Relaxed structures from a DFT study of these cases:
- a 2-atom Pt cluster on bare monoclinic HfO2(-111)
- a single Pt adatom on bare monoclinic HfO2(-111)
- a 3-atom Pt cluster on bare monoclinic HfO2(-111)
- a 4-atom Pt cluster on bare monoclinic HfO2(-111)
- a 5-atom Pt cluster on bare monoclinic HfO2(-111)
- a 6-atom Pt cluster on bare monoclinic HfO2(-111)

They can include metastable forms and reference structures, such as a clean host or a free molecule. Learned potentials proposed many of the starting structures, and made any amorphous part.

A slab (Hf36O72Pt5), relaxed in rev-vdW-DF2 with the first 36 atoms held:
113
Lattice="11.8704 0 0 -4.9449 11.0328 0 0 0 27.3" pbc="T T F"
O 7.924 3.174 2
O 2.319 6.852 2
O -3.286 10.529 2
O 10.59 0.416 2.448
O 4.985 4.093 2.448
O -0.62 7.771 2.448
O 4.385 0.5 2.553
O -1.22 4.177 2.553
O 5.045 7.855 2.553
O 8.164 0.628 2.949
Hf 9.442 2.306 2.904
O 2.559 4.306 2.949
Hf 3.837 5.984 2.904
O -3.046 7.983 2.949
Hf -1.768 9.662 2.904
O 1.771 1.988 3.136
O 8.036 5.665 3.136
O 2.431 9.343 3.136
Hf 3.79 2.556 3.16
Hf -1.815 6.234 3.16
Hf 4.451 9.911 3.16
Hf 6.25 0.095 3.445
Hf 0.579 0.316 3.425
Hf 0.645 3.772 3.445
Hf 6.844 3.994 3.425
Hf 6.91 7.45 3.445
Hf 1.239 7.671 3.425
O 5.826 2.098 3.943
O 0.221 5.776 3.943
O 6.486 9.454 3.943
O -0.571 2.208 4.154
O 5.695 5.886 4.154
O 0.09 9.564 4.154
O 8.513 3.06 4.492
O 2.908 6.738 4.492
O -2.697 10.416 4.492
O 3.736 2.904 5.145
O -1.872 6.574 5.148
O 4.398 10.269 5.139
O 6.648 0.19 5.512
O 1.033 3.871 5.511
O 7.306 7.516 5.515
O 0.22 0.27 5.741
O 6.492 3.942 5.742
O 0.888 7.623 5.76
Hf 5.484 2.022 6.047
Hf -0.135 5.709 6.064
Hf 6.15 9.377 6.062
O 4.207 0.438 6.203
O -1.408 4.099 6.18
O 4.871 7.772 6.189
Hf -0.286 2.249 6.301
Hf 5.982 5.927 6.292
Hf 0.382 9.621 6.322
Hf 8.53 3.529 6.501
Hf 2.925 7.207 6.499
Hf -2.689 10.884 6.5
O 9.654 1.671 6.65
O 4.031 5.353 6.593
O -1.544 9.037 6.593
Hf 8.385 0.061 6.778
Hf 2.764 3.766 6.762
Hf -2.811 7.441 6.79
O 1.754 1.856 7.052
O 8.005 5.5 7.096
O 2.436 9.184 7.079
O 7.214 1.927 7.324
O 1.605 5.597 7.326
O -3.955 9.263 7.258
O 4.524 2.892 7.682
O -1.1 6.503 7.711
O 5.1 10.134 7.668
O -0.218 2.865 8.32
O 5.958 6.374 8.341
O 0.515 10.186 8.326
O 2.611 0.012 8.64
O 8.835 3.589 8.647
O 3.215 7.261 8.645
O 8.078 0.028 8.909
O 2.425 3.68 8.874
O -3.229 7.335 8.856
O 0.141 0.157 9.034
Hf 1.436 1.743 9.286
Hf 7.71 5.463 9.332
Hf 2.113 9.129 9.34
Hf 7.594 2.018 9.378
Hf 1.971 5.673 9.386
Hf -3.536 9.4 9.373
O -1.492 8.94 9.635
Hf 4.468 3.251 9.657
O 6.488 3.843 9.715
O 0.905 7.474 9.689
Hf 5.165 10.639 9.677
Hf -1.14 6.931 9.753
O 6.334 8.823 9.819
O 5.706 1.505 9.919
Hf -1.247 3.497 9.895
Hf 4.975 7.159 9.893
Hf -0.59 10.884 9.92
O 0.131 5.104 10.04
O 9.47 1.668 10.293
O 3.856 5.318 10.291
O 3.269 1.742 10.358
O -2.369 5.296 10.382
O 3.941 9.022 10.36
O 0.242 2.417 10.896
O 6.61 6.359 10.894
O 1.145 10.006 10.917
Pt 7.507 8.123 11.577
Pt 0.235 0.636 11.848
Pt -2.843 10.088 12.083
Pt -0.288 9.556 12.254
Pt -2.047 7.715 12.475

A slab (Hf36O72Pt5), relaxed in PBEsol with the first 36 atoms held:
113
Lattice="11.8704 0 0 -4.9449 11.0328 0 0 0 27.3" pbc="T T F"
O 7.924 3.174 2
O 2.319 6.852 2
O -3.286 10.529 2
O 10.59 0.416 2.448
O 4.985 4.093 2.448
O -0.62 7.771 2.448
O 4.385 0.5 2.553
O -1.22 4.177 2.553
O 5.045 7.855 2.553
O 8.164 0.628 2.949
Hf 9.442 2.306 2.904
O 2.559 4.306 2.949
Hf 3.837 5.984 2.904
O -3.046 7.983 2.949
Hf -1.768 9.662 2.904
O 1.771 1.988 3.136
O 8.036 5.665 3.136
O 2.431 9.343 3.136
Hf 3.79 2.556 3.16
Hf -1.815 6.234 3.16
Hf 4.451 9.911 3.16
Hf 6.25 0.095 3.445
Hf 0.579 0.316 3.425
Hf 0.645 3.772 3.445
Hf 6.844 3.994 3.425
Hf 6.91 7.45 3.445
Hf 1.239 7.671 3.425
O 5.826 2.098 3.943
O 0.221 5.776 3.943
O 6.486 9.454 3.943
O -0.571 2.208 4.154
O 5.695 5.886 4.154
O 0.09 9.564 4.154
O 8.513 3.06 4.492
O 2.908 6.738 4.492
O -2.697 10.416 4.492
O 3.736 2.89 5.134
O -1.857 6.579 5.133
O 4.381 10.264 5.106
O 6.622 0.19 5.491
O 1.04 3.862 5.503
O 7.293 7.503 5.493
O 0.229 0.277 5.718
O 6.505 3.948 5.729
O 0.893 7.618 5.734
Hf 5.478 2.018 6.022
Hf -0.113 5.703 6.028
Hf 6.134 9.383 6.038
O 4.218 0.428 6.23
O -1.392 4.111 6.156
O 4.877 7.771 6.198
Hf -0.279 2.238 6.277
Hf 5.979 5.923 6.276
Hf 0.385 9.608 6.294
Hf 8.548 3.538 6.467
Hf 2.932 7.227 6.501
Hf -2.682 10.866 6.501
O 9.652 1.697 6.61
O 4.027 5.358 6.568
O -1.538 9.021 6.577
Hf 8.371 0.077 6.728
Hf 2.773 3.77 6.745
Hf -2.825 7.461 6.74
O 2.401 9.204 7.049
O 1.786 1.827 7.05
O 8.047 5.523 7.051
O -3.953 9.258 7.173
O 7.221 1.931 7.274
O 1.629 5.614 7.298
O 5.063 10.219 7.548
O 4.531 2.911 7.635
O -1.077 6.539 7.658
O -0.185 2.874 8.258
O 5.99 6.277 8.314
O 0.39 10.058 8.334
O 8.845 3.606 8.597
O 3.266 7.287 8.656
O -2.373 10.876 8.656
O 2.431 3.673 8.838
O -3.154 7.401 8.842
O 8.04 0.011 8.86
O 0.102 0.177 8.969
Hf 1.469 1.708 9.247
Hf 7.746 5.423 9.228
Hf 7.586 2.024 9.307
Hf 2.033 5.682 9.342
O 6.205 8.797 9.331
Hf -3.753 9.374 9.342
Hf 2.034 9.178 9.377
Hf 4.48 3.244 9.597
O 6.516 3.817 9.643
Hf -1.093 6.876 9.624
O 0.91 7.451 9.627
Hf 5.136 10.702 9.572
Hf -1.207 3.481 9.814
O 5.703 1.499 9.858
Hf 5.059 7.176 9.868
O 0.156 5.114 9.965
Hf -0.561 10.843 9.956
O 9.467 1.695 10.158
O 3.89 5.281 10.223
O 3.288 1.718 10.276
O -2.307 5.337 10.281
O -1.491 8.871 10.277
O 3.913 9.032 10.47
O 0.231 2.35 10.78
O 6.68 6.243 10.789
O 1.028 10.004 10.814
Pt -2.795 9.591 11.717
Pt 0.216 0.565 11.783
Pt 7.084 7.75 12.027
Pt 5.266 9.577 11.994
Pt 7.266 9.776 13.489

A slab (Hf36O72Pt5), relaxed in rev-vdW-DF2 with the first 36 atoms held:
113
Lattice="11.8704 0 0 -4.9449 11.0328 0 0 0 27.3" pbc="T T F"
O 7.924 3.174 2
O 2.319 6.852 2
O -3.286 10.529 2
O 10.59 0.416 2.448
O 4.985 4.093 2.448
O -0.62 7.771 2.448
O 4.385 0.5 2.553
O -1.22 4.177 2.553
O 5.045 7.855 2.553
O 8.164 0.628 2.949
Hf 9.442 2.306 2.904
O 2.559 4.306 2.949
Hf 3.837 5.984 2.904
O -3.046 7.983 2.949
Hf -1.768 9.662 2.904
O 1.771 1.988 3.136
O 8.036 5.665 3.136
O 2.431 9.343 3.136
Hf 3.79 2.556 3.16
Hf -1.815 6.234 3.16
Hf 4.451 9.911 3.16
Hf 6.25 0.095 3.445
Hf 0.579 0.316 3.425
Hf 0.645 3.772 3.445
Hf 6.844 3.994 3.425
Hf 6.91 7.45 3.445
Hf 1.239 7.671 3.425
O 5.826 2.098 3.943
O 0.221 5.776 3.943
O 6.486 9.454 3.943
O -0.571 2.208 4.154
O 5.695 5.886 4.154
O 0.09 9.564 4.154
O 8.513 3.06 4.492
O 2.908 6.738 4.492
O -2.697 10.416 4.492
O 3.732 2.889 5.149
O -1.861 6.583 5.147
O 4.38 10.266 5.122
O 6.63 0.191 5.505
O 1.045 3.864 5.517
O 7.298 7.506 5.508
O 0.227 0.276 5.741
O 6.5 3.944 5.749
O 0.889 7.617 5.755
Hf 5.48 2.021 6.045
Hf -0.112 5.706 6.049
Hf 6.136 9.386 6.059
O -1.395 4.11 6.174
O 4.875 7.77 6.219
O 4.216 0.427 6.251
Hf -0.28 2.241 6.301
Hf 5.978 5.922 6.3
Hf 0.386 9.609 6.322
Hf 8.545 3.531 6.489
Hf 2.928 7.222 6.523
Hf -2.683 10.862 6.521
O 9.652 1.689 6.632
O 4.025 5.353 6.583
O -1.54 9.016 6.601
Hf 8.373 0.065 6.761
Hf 2.772 3.762 6.773
Hf -2.83 7.45 6.766
O 1.782 1.824 7.084
O 8.044 5.518 7.079
O 2.402 9.2 7.076
O -3.961 9.257 7.218
O 7.215 1.922 7.316
O 1.62 5.609 7.336
O 5.074 10.207 7.596
O 4.536 2.904 7.679
O -1.078 6.526 7.7
O -0.199 2.862 8.304
O 5.977 6.262 8.354
O 0.384 10.051 8.38
O 8.844 3.601 8.632
O 3.267 7.282 8.689
O -2.364 10.882 8.694
O 8.043 -0.001 8.911
O 2.43 3.671 8.88
O -3.162 7.386 8.885
O 0.107 0.17 9.063
Hf 1.465 1.713 9.303
Hf 7.737 5.42 9.282
Hf 7.586 2.015 9.363
Hf 2.026 5.677 9.395
O 6.218 8.788 9.421
Hf 2.03 9.175 9.438
Hf -3.726 9.364 9.398
Hf 5.137 10.679 9.641
Hf 4.477 3.241 9.658
O 6.514 3.809 9.714
Hf -1.102 6.869 9.68
O 0.902 7.45 9.684
O 5.698 1.485 9.909
Hf -1.215 3.475 9.88
Hf 5.05 7.166 9.928
O 0.151 5.107 10.022
Hf -0.571 10.84 10.021
O 9.463 1.688 10.233
O 3.879 5.279 10.301
O -1.533 8.868 10.326
O 3.277 1.721 10.357
O -2.321 5.329 10.357
O 3.904 9.015 10.543
O 0.246 2.37 10.852
O 6.68 6.248 10.85
O 1.019 9.992 10.887
Pt -2.814 9.626 11.81
Pt 0.215 0.609 11.934
Pt 7.061 7.741 12.15
Pt 5.239 9.6 12.112
Pt 7.251 9.779 13.632

A slab (Hf36O72Pt6, net moment 2 μB), relaxed in r2SCAN+rVV10 with the first 36 atoms held:
114
Lattice="11.8704 0 0 -4.9449 11.0328 0 0 0 27.3" pbc="T T F"
O 7.924 3.174 2
O 2.319 6.852 2
O -3.286 10.529 2
O 10.59 0.416 2.448
O 4.985 4.093 2.448
O -0.62 7.771 2.448
O 4.385 0.5 2.553
O -1.22 4.177 2.553
O 5.045 7.855 2.553
O 8.164 0.628 2.949
Hf 9.442 2.306 2.904
O 2.559 4.306 2.949
Hf 3.837 5.984 2.904
O -3.046 7.983 2.949
Hf -1.768 9.662 2.904
O 1.771 1.988 3.136
O 8.036 5.665 3.136
O 2.431 9.343 3.136
Hf 3.79 2.556 3.16
Hf -1.815 6.234 3.16
Hf 4.451 9.911 3.16
Hf 6.25 0.095 3.445
Hf 0.579 0.316 3.425
Hf 0.645 3.772 3.445
Hf 6.844 3.994 3.425
Hf 6.91 7.45 3.445
Hf 1.239 7.671 3.425
O 5.826 2.098 3.943
O 0.221 5.776 3.943
O 6.486 9.454 3.943
O -0.571 2.208 4.154
O 5.695 5.886 4.154
O 0.09 9.564 4.154
O 8.513 3.06 4.492
O 2.908 6.738 4.492
O -2.697 10.416 4.492
O 3.739 2.897 5.137
O -1.866 6.583 5.119
O 4.396 10.249 5.13
O 6.635 0.187 5.502
O 1.037 3.841 5.503
O 7.297 7.54 5.499
O 0.23 0.265 5.721
O 6.495 3.95 5.742
O 0.885 7.625 5.731
Hf -0.104 5.7 6.046
Hf 6.144 9.381 6.03
Hf 5.468 2.04 6.057
O 4.209 0.425 6.174
O -1.384 4.096 6.191
O 4.871 7.794 6.207
Hf -0.289 2.244 6.265
Hf 5.978 5.941 6.301
Hf 0.379 9.603 6.285
O 9.628 1.677 6.549
Hf 8.539 3.529 6.471
Hf 2.919 7.205 6.497
Hf -2.667 10.89 6.476
O 4.056 5.365 6.572
O -1.554 9.034 6.613
Hf 8.367 0.091 6.733
Hf -2.825 7.434 6.729
Hf 2.795 3.779 6.762
O 8.04 5.51 7.046
O 2.424 9.202 7.035
O 1.748 1.828 7.052
O 1.648 5.599 7.248
O 7.216 1.931 7.289
O -3.983 9.291 7.278
O -1.168 6.493 7.602
O 5.19 10.274 7.632
O 4.511 2.854 7.691
O -0.31 2.633 8.301
O 6.088 6.472 8.302
O 0.447 10.198 8.293
O 8.825 3.575 8.599
O 3.253 7.327 8.646
O -2.369 10.952 8.607
O 8.032 0.018 8.824
O 2.387 3.66 8.803
O -3.138 7.377 8.842
O 0.794 7.531 9.092
Hf 1.446 1.762 9.24
Hf 7.74 5.434 9.242
Hf 7.575 2.002 9.34
Hf 2.099 9.106 9.265
Hf -3.597 9.367 9.323
Hf 2.064 5.697 9.387
O 0.023 5.106 9.629
Hf -1.107 6.932 9.588
Hf 5.149 10.628 9.591
O 0.25 0.143 9.655
Hf 4.462 3.259 9.742
O 6.521 3.817 9.661
O 4.103 5.263 9.731
Hf -1.27 3.483 9.835
O 6.377 8.861 9.831
O 5.714 1.459 9.947
Hf 5.027 7.222 9.891
Hf -0.561 10.844 9.862
O 9.461 1.637 10.228
O -1.711 9.011 10.206
O -2.339 5.327 10.297
O 3.977 9.12 10.259
O 3.22 1.615 10.354
O 0.326 2.625 10.818
O 6.828 6.421 10.809
O 0.963 9.894 10.858
Pt 1.909 3.553 11.67
Pt 0.867 5.866 11.712
Pt 1.519 8.266 11.953
Pt 5.665 5.818 12.259
Pt 3.212 6.46 12.336
Pt 4.082 4.011 12.736

A slab (Hf36O72Pt6), relaxed in r2SCAN+rVV10 with the first 36 atoms held:
114
Lattice="11.8704 0 0 -4.9449 11.0328 0 0 0 27.3" pbc="T T F"
O 7.924 3.174 2
O 2.319 6.852 2
O -3.286 10.529 2
O 10.59 0.416 2.448
O 4.985 4.093 2.448
O -0.62 7.771 2.448
O 4.385 0.5 2.553
O -1.22 4.177 2.553
O 5.045 7.855 2.553
O 8.164 0.628 2.949
Hf 9.442 2.306 2.904
O 2.559 4.306 2.949
Hf 3.837 5.984 2.904
O -3.046 7.983 2.949
Hf -1.768 9.662 2.904
O 1.771 1.988 3.136
O 8.036 5.665 3.136
O 2.431 9.343 3.136
Hf 3.79 2.556 3.16
Hf -1.815 6.234 3.16
Hf 4.451 9.911 3.16
Hf 6.25 0.095 3.445
Hf 0.579 0.316 3.425
Hf 0.645 3.772 3.445
Hf 6.844 3.994 3.425
Hf 6.91 7.45 3.445
Hf 1.239 7.671 3.425
O 5.826 2.098 3.943
O 0.221 5.776 3.943
O 6.486 9.454 3.943
O -0.571 2.208 4.154
O 5.695 5.886 4.154
O 0.09 9.564 4.154
O 8.513 3.06 4.492
O 2.908 6.738 4.492
O -2.697 10.416 4.492
O 3.733 2.91 5.141
O -1.865 6.584 5.129
O 4.41 10.259 5.129
O 6.634 0.19 5.492
O 1.036 3.846 5.509
O 7.308 7.546 5.5
O 0.237 0.27 5.732
O 6.49 3.943 5.742
O 0.875 7.615 5.733
Hf 5.467 2.034 6.039
Hf 6.153 9.376 6.033
Hf -0.119 5.707 6.061
O 4.207 0.425 6.165
O -1.394 4.095 6.192
O 4.875 7.793 6.166
Hf -0.29 2.25 6.267
Hf 5.989 5.941 6.291
Hf 0.368 9.597 6.262
Hf 8.53 3.536 6.485
Hf 2.934 7.201 6.485
Hf -2.665 10.896 6.49
O 9.631 1.674 6.557
O 4.065 5.355 6.595
O -1.564 9.038 6.612
Hf 8.375 0.088 6.718
Hf 2.781 3.779 6.784
Hf -2.822 7.419 6.758
O 2.42 9.205 6.984
O 1.755 1.85 7.071
O 8.029 5.514 7.05
O 7.203 1.911 7.283
O 1.647 5.594 7.263
O -3.985 9.3 7.294
O -1.172 6.488 7.638
O 5.182 10.242 7.65
O 4.492 2.834 7.678
O -0.309 2.64 8.298
O 6.073 6.506 8.275
O 0.428 10.151 8.273
O 8.806 3.533 8.598
O 3.275 7.337 8.586
O -2.363 10.98 8.631
O 3.104 11.019 8.819
O 2.437 3.698 8.892
O -3.154 7.401 8.874
O 0.758 7.501 9.124
Hf 2.088 9.103 9.193
Hf 1.425 1.806 9.271
Hf 7.575 1.979 9.323
Hf 7.66 5.487 9.333
Hf -3.588 9.406 9.328
Hf 2.007 5.806 9.392
O 0.222 0.177 9.642
O 6.502 3.779 9.634
O 0.032 5.08 9.61
Hf 5.147 10.616 9.613
Hf 4.509 3.206 9.69
Hf -1.157 6.938 9.674
Hf -1.336 3.439 9.831
O 4.168 5.313 9.849
O 5.705 1.438 9.908
Hf 5.12 7.221 9.923
O 6.38 8.907 9.857
Hf -0.488 10.759 9.909
O 9.45 1.606 10.238
O -1.728 9.014 10.241
O -2.36 5.328 10.285
O 3.235 1.559 10.433
O 3.955 9.101 10.423
O 0.302 2.618 10.789
O 6.65 6.334 10.78
O 1.04 9.82 10.778
Pt 2.519 7.883 11.548
Pt 0.609 4.573 11.556
Pt 3.342 5.39 11.744
Pt 3.053 2.864 12.056
Pt 0.421 6.88 12.316
Pt 2.003 4.517 13.652

A slab (Hf36O72Pt6), relaxed in r2SCAN+rVV10 with the first 36 atoms held:
114
Lattice="11.8704 0 0 -4.9449 11.0328 0 0 0 27.3" pbc="T T F"
O 7.924 3.174 2
O 2.319 6.852 2
O -3.286 10.529 2
O 10.59 0.416 2.448
O 4.985 4.093 2.448
O -0.62 7.771 2.448
O 4.385 0.5 2.553
O -1.22 4.177 2.553
O 5.045 7.855 2.553
O 8.164 0.628 2.949
Hf 9.442 2.306 2.904
O 2.559 4.306 2.949
Hf 3.837 5.984 2.904
O -3.046 7.983 2.949
Hf -1.768 9.662 2.904
O 1.771 1.988 3.136
O 8.036 5.665 3.136
O 2.431 9.343 3.136
Hf 3.79 2.556 3.16
Hf -1.815 6.234 3.16
Hf 4.451 9.911 3.16
Hf 6.25 0.095 3.445
Hf 0.579 0.316 3.425
Hf 0.645 3.772 3.445
Hf 6.844 3.994 3.425
Hf 6.91 7.45 3.445
Hf 1.239 7.671 3.425
O 5.826 2.098 3.943
O 0.221 5.776 3.943
O 6.486 9.454 3.943
O -0.571 2.208 4.154
O 5.695 5.886 4.154
O 0.09 9.564 4.154
O 8.513 3.06 4.492
O 2.908 6.738 4.492
O -2.697 10.416 4.492
O 3.746 2.915 5.126
O -1.87 6.582 5.139
O 4.406 10.269 5.125
O 6.644 0.19 5.495
O 1.029 3.862 5.498
O 7.307 7.522 5.504
O 0.224 0.265 5.735
O 6.5 3.956 5.729
O 0.884 7.627 5.737
Hf 5.486 2.029 6.027
Hf 6.155 9.375 6.043
Hf -0.144 5.72 6.062
O 4.209 0.442 6.166
O -1.4 4.099 6.165
O 4.868 7.781 6.16
Hf -0.287 2.248 6.273
Hf 5.979 5.939 6.273
Hf 0.382 9.619 6.287
Hf 8.542 3.541 6.486
Hf 2.925 7.224 6.485
Hf -2.674 10.883 6.487
O 9.656 1.674 6.617
O 4.039 5.364 6.587
O -1.547 9.045 6.602
Hf 8.379 0.067 6.737
Hf 2.765 3.78 6.719
Hf -2.797 7.445 6.775
O 1.773 1.849 7.015
O 2.423 9.2 7.037
O 8.011 5.521 7.088
O 7.221 1.938 7.276
O 1.605 5.607 7.278
O -3.972 9.269 7.26
O 4.514 2.894 7.63
O 5.103 10.148 7.633
O -1.099 6.519 7.695
O -0.194 2.828 8.282
O 5.992 6.463 8.297
O 0.459 10.187 8.27
O 8.878 3.575 8.6
O 3.203 7.237 8.602
O -2.349 10.999 8.615
O 8.059 0.043 8.845
O 2.424 3.7 8.81
O -3.137 7.4 8.851
O 0.134 0.152 9.151
Hf 1.486 1.741 9.221
Hf 7.627 2.039 9.312
Hf 7.699 5.497 9.286
Hf 1.954 5.683 9.325
Hf 2.035 9.165 9.329
Hf -3.571 9.424 9.36
O 6.508 3.866 9.531
Hf 4.484 3.307 9.581
O 0.868 7.466 9.621
Hf 5.112 10.623 9.609
Hf -1.144 6.891 9.825
Hf 4.946 7.167 9.844
O 6.319 8.82 9.803
O 5.752 1.592 9.91
Hf -1.203 3.438 9.855
Hf -0.474 10.964 9.909
O 0.113 5.099 9.995
O -1.518 9.053 9.98
O 9.498 1.641 10.229
O 3.84 5.32 10.222
O 3.316 1.797 10.265
O 9.504 5.226 10.335
O 3.908 9.025 10.282
O 0.332 2.382 10.818
O 6.47 6.229 10.826
O 1.055 10.035 10.767
Pt 8.112 7.018 11.724
Pt 6.938 9.308 11.77
Pt -2.257 9.803 11.797
Pt 0.785 0.764 11.994
Pt -1.438 7.56 12.494
Pt -3.701 10.132 13.789

A slab (Hf36O72Pt6, net moment 2 μB), relaxed in r2SCAN+rVV10 with the first 36 atoms held:
114
Lattice="11.8704 0 0 -4.9449 11.0328 0 0 0 27.3" pbc="T T F"
O 7.924 3.174 2
O 2.319 6.852 2
O -3.286 10.529 2
O 10.59 0.416 2.448
O 4.985 4.093 2.448
O -0.62 7.771 2.448
O 4.385 0.5 2.553
O -1.22 4.177 2.553
O 5.045 7.855 2.553
O 8.164 0.628 2.949
Hf 9.442 2.306 2.904
O 2.559 4.306 2.949
Hf 3.837 5.984 2.904
O -3.046 7.983 2.949
Hf -1.768 9.662 2.904
O 1.771 1.988 3.136
O 8.036 5.665 3.136
O 2.431 9.343 3.136
Hf 3.79 2.556 3.16
Hf -1.815 6.234 3.16
Hf 4.451 9.911 3.16
Hf 6.25 0.095 3.445
Hf 0.579 0.316 3.425
Hf 0.645 3.772 3.445
Hf 6.844 3.994 3.425
Hf 6.91 7.45 3.445
Hf 1.239 7.671 3.425
O 5.826 2.098 3.943
O 0.221 5.776 3.943
O 6.486 9.454 3.943
O -0.571 2.208 4.154
O 5.695 5.886 4.154
O 0.09 9.564 4.154
O 8.513 3.06 4.492
O 2.908 6.738 4.492
O -2.697 10.416 4.492
O 3.73 2.903 5.143
O -1.87 6.566 5.123
O 4.405 10.253 5.127
O 6.629 0.197 5.494
O 1.043 3.845 5.517
O 7.298 7.536 5.495
O 0.232 0.263 5.731
O 6.496 3.946 5.741
O 0.874 7.61 5.735
Hf -0.1 5.697 6.05
Hf 6.144 9.376 6.037
Hf 5.456 2.043 6.056
O 4.2 0.424 6.169
O -1.378 4.094 6.217
O 4.875 7.792 6.195
Hf -0.277 2.243 6.275
Hf 5.976 5.932 6.295
Hf 0.365 9.604 6.252
O 9.636 1.674 6.539
Hf 8.54 3.524 6.476
Hf 2.93 7.197 6.489
Hf -2.672 10.882 6.484
O 4.057 5.361 6.551
O -1.568 9.025 6.587
Hf 8.376 0.097 6.713
Hf -2.835 7.431 6.728
Hf 2.802 3.77 6.814
O 2.41 9.21 6.971
O 1.761 1.82 7.07
O 8.038 5.504 7.051
O 7.223 1.923 7.283
O 1.66 5.602 7.283
O -3.999 9.271 7.291
O -1.17 6.517 7.602
O 4.503 2.85 7.691
O 5.186 10.258 7.651
O -0.313 2.573 8.318
O 6.082 6.466 8.3
O 0.416 10.169 8.262
O 8.848 3.566 8.605
O 3.26 7.396 8.613
O -2.405 10.902 8.607
O 3.102 11.027 8.804
O 2.348 3.623 8.873
O -3.16 7.362 8.853
O 0.772 7.508 9.185
Hf 2.075 9.13 9.166
Hf 1.47 1.728 9.265
Hf 7.59 1.981 9.332
Hf 7.729 5.429 9.254
Hf -3.62 9.353 9.34
Hf 1.998 5.745 9.41
O 6.529 3.785 9.582
O 0.014 5.107 9.571
O 4.019 5.262 9.556
Hf -1.139 6.903 9.585
Hf 5.137 10.605 9.623
O 0.225 0.124 9.732
Hf 4.458 3.233 9.77
Hf -1.246 3.481 9.824
O 6.317 8.823 9.816
O 5.738 1.442 9.945
Hf 5.015 7.138 9.894
Hf -0.518 10.791 9.89
O 9.475 1.608 10.23
O -1.73 8.981 10.227
O 3.255 1.541 10.308
O -2.343 5.323 10.32
O 3.904 9.139 10.448
O 0.383 2.689 10.844
O 6.696 6.282 10.825
O 1.044 9.85 10.78
Pt 1.416 4.242 11.687
Pt 2.355 8.185 11.652
Pt 5.463 5.053 11.895
Pt 3.202 5.958 12.354
Pt 3.682 3.421 12.566
Pt 0.713 6.556 12.556

A slab (Hf36O72Pt6), relaxed in r2SCAN+rVV10 with the first 36 atoms held:
114
Lattice="11.8704 0 0 -4.9449 11.0328 0 0 0 27.3" pbc="T T F"
O 7.924 3.174 2
O 2.319 6.852 2
O -3.286 10.529 2
O 10.59 0.416 2.448
O 4.985 4.093 2.448
O -0.62 7.771 2.448
O 4.385 0.5 2.553
O -1.22 4.177 2.553
O 5.045 7.855 2.553
O 8.164 0.628 2.949
Hf 9.442 2.306 2.904
O 2.559 4.306 2.949
Hf 3.837 5.984 2.904
O -3.046 7.983 2.949
Hf -1.768 9.662 2.904
O 1.771 1.988 3.136
O 8.036 5.665 3.136
O 2.431 9.343 3.136
Hf 3.79 2.556 3.16
Hf -1.815 6.234 3.16
Hf 4.451 9.911 3.16
Hf 6.25 0.095 3.445
Hf 0.579 0.316 3.425
Hf 0.645 3.772 3.445
Hf 6.844 3.994 3.425
Hf 6.91 7.45 3.445
Hf 1.239 7.671 3.425
O 5.826 2.098 3.943
O 0.221 5.776 3.943
O 6.486 9.454 3.943
O -0.571 2.208 4.154
O 5.695 5.886 4.154
O 0.09 9.564 4.154
O 8.513 3.06 4.492
O 2.908 6.738 4.492
O -2.697 10.416 4.492
O 3.73 2.908 5.138
O -1.866 6.572 5.136
O 4.409 10.255 5.126
O 6.628 0.198 5.491
O 1.04 3.85 5.517
O 7.312 7.533 5.501
O 0.23 0.259 5.734
O 6.497 3.952 5.739
O 0.872 7.611 5.732
Hf 6.153 9.371 6.037
Hf 5.452 2.043 6.052
Hf -0.109 5.7 6.061
O 4.194 0.422 6.158
O -1.387 4.093 6.192
O 4.876 7.793 6.18
Hf -0.28 2.247 6.267
Hf 5.981 5.941 6.301
Hf 0.363 9.602 6.251
Hf 8.536 3.529 6.473
O 4.059 5.371 6.549
Hf 2.931 7.209 6.478
Hf -2.673 10.877 6.484
O 9.636 1.676 6.55
O -1.563 9.015 6.602
Hf 8.374 0.097 6.706
Hf 2.803 3.777 6.8
Hf -2.819 7.41 6.762
O 2.409 9.216 6.964
O 1.755 1.822 7.059
O 8.037 5.502 7.068
O 7.213 1.927 7.274
O 1.661 5.611 7.275
O -3.995 9.26 7.3
O 5.181 10.245 7.645
O 4.491 2.845 7.678
O -1.158 6.463 7.663
O -0.316 2.629 8.304
O 6.111 6.514 8.301
O 0.415 10.188 8.251
O 8.833 3.56 8.602
O 3.274 7.43 8.612
O -2.402 10.905 8.599
O 8.046 0.012 8.794
O 2.354 3.642 8.86
O -3.143 7.366 8.896
O 0.777 7.511 9.145
Hf 2.058 9.155 9.166
Hf 1.471 1.739 9.251
Hf 7.562 1.99 9.317
Hf 7.721 5.436 9.278
Hf -3.614 9.358 9.343
Hf 2.063 5.778 9.372
O 4.062 5.282 9.474
O 6.516 3.797 9.566
Hf 5.141 10.616 9.611
O 0.223 0.134 9.692
Hf -1.117 6.936 9.682
Hf 4.442 3.26 9.757
Hf -1.299 3.43 9.828
O 0.065 5.071 9.759
O 6.336 8.83 9.844
O 5.713 1.481 9.93
Hf 5.017 7.168 9.892
Hf -0.533 10.83 9.873
O 9.464 1.622 10.234
O -1.716 8.996 10.242
O 3.237 1.553 10.302
O -2.34 5.305 10.316
O 3.928 9.182 10.437
O 0.375 2.623 10.815
O 1.038 9.96 10.768
O 6.639 6.226 10.86
Pt 1.146 4.389 11.49
Pt 2.302 8.371 11.656
Pt 5.297 5.115 11.938
Pt 3.041 6.08 12.166
Pt 3.377 3.515 12.417
Pt 0.547 6.785 12.357
